Relaxed structures from a DFT study of the gas-phase protolysis Al(N(CH3)2)3 + CH3OH → Al(N(CH3)2)2(CH3O) + HN(CH3)2

They can include metastable forms and fragments. Learned potentials proposed many of the starting structures.

A free molecule (1 Al, 5 C, 15 H, 2 N and 1 O atoms, singlet), relaxed in ωB97X-D3(BJ):
24
pbc="F F F"
Al 0.072 -0.035 0.416
C 0.283 0.141 -2.43
H 0.912 -0.517 -3.063
H 0.154 1.095 -2.98
H -0.706 -0.334 -2.346
N 0.875 0.34 -1.122
C 2.215 0.887 -1.198
H 2.636 1.036 -0.191
H 2.904 0.219 -1.753
H 2.229 1.869 -1.711
C -2.339 -0.711 1.721
H -1.592 -1.143 2.403
H -3.021 -1.523 1.399
H -2.944 0.014 2.3
N -1.689 -0.078 0.588
C -2.629 0.544 -0.32
H -3.305 -0.197 -0.792
H -3.269 1.282 0.203
H -2.104 1.08 -1.126
C 2.303 -0.806 1.999
H 2.336 -1.614 2.751
H 2.768 -1.19 1.072
H 2.933 0.024 2.372
O 0.981 -0.381 1.806

The products' complex (1 Al, 7 C, 22 H, 3 N and 1 O atoms, singlet), relaxed in ωB97X-D3(BJ):
34
pbc="F F F"
Al 0.124 -0.287 -0.27
C -1.402 0.158 2.176
H -1.55 1.186 1.816
H -2.217 -0.1 2.872
H -0.434 0.109 2.691
N -1.379 -0.744 1.012
C -2.659 -0.747 0.276
H -3.501 -1.016 0.936
H -2.583 -1.457 -0.557
H -2.822 0.259 -0.134
C 2.665 0.683 0.702
H 3.621 0.214 0.385
H 2.429 1.469 -0.031
H 2.864 1.181 1.676
N 1.59 -0.277 0.785
C 1.903 -1.374 1.669
H 1.099 -2.131 1.665
H 2.047 -1.049 2.723
H 2.832 -1.906 1.374
C -0.141 2.584 -0.37
H -1.102 3.122 -0.214
H 0.339 2.473 0.616
H 0.503 3.262 -0.971
N -0.328 1.299 -0.999
C -0.952 1.404 -2.299
H -1.956 1.88 -2.247
H -0.351 2.014 -3.006
H -1.081 0.406 -2.745
C 0.754 -2.194 -2.194
H 1.795 -2.165 -1.816
H 0.516 -3.247 -2.431
H 0.733 -1.629 -3.148
O -0.163 -1.683 -1.266
H -1.191 -1.693 1.326

The reactants' complex (1 Al, 7 C, 22 H, 3 N and 1 O atoms, singlet), relaxed in ωB97X-D3(BJ):
34
pbc="F F F"
Al -0.045 -0.144 0.024
C -1.264 -1.77 2.056
H -2.013 -1.541 2.843
H -1.372 -2.851 1.824
H -0.264 -1.631 2.499
N -1.43 -0.93 0.888
C -2.725 -1.105 0.266
H -2.903 -2.153 -0.058
H -2.812 -0.464 -0.625
H -3.554 -0.839 0.954
C 2.669 -0.449 -0.837
H 3.025 -0.943 -1.765
H 2.499 0.612 -1.083
H 3.511 -0.495 -0.112
N 1.463 -1.056 -0.324
C 1.632 -2.464 -0.043
H 0.687 -2.904 0.314
H 2.403 -2.653 0.734
H 1.941 -3.032 -0.944
C -1.451 2.157 -0.921
H -2.353 2.052 -1.56
H -1.804 2.113 0.125
H -1.058 3.182 -1.099
N -0.467 1.133 -1.179
C -0.037 1.123 -2.559
H -0.886 0.985 -3.262
H 0.466 2.069 -2.85
H 0.672 0.3 -2.736
C 1.215 2.171 1.477
H 2.176 1.837 1.066
H 0.749 2.882 0.78
H 1.376 2.631 2.462
O 0.404 0.992 1.616
H -0.449 1.185 2.029
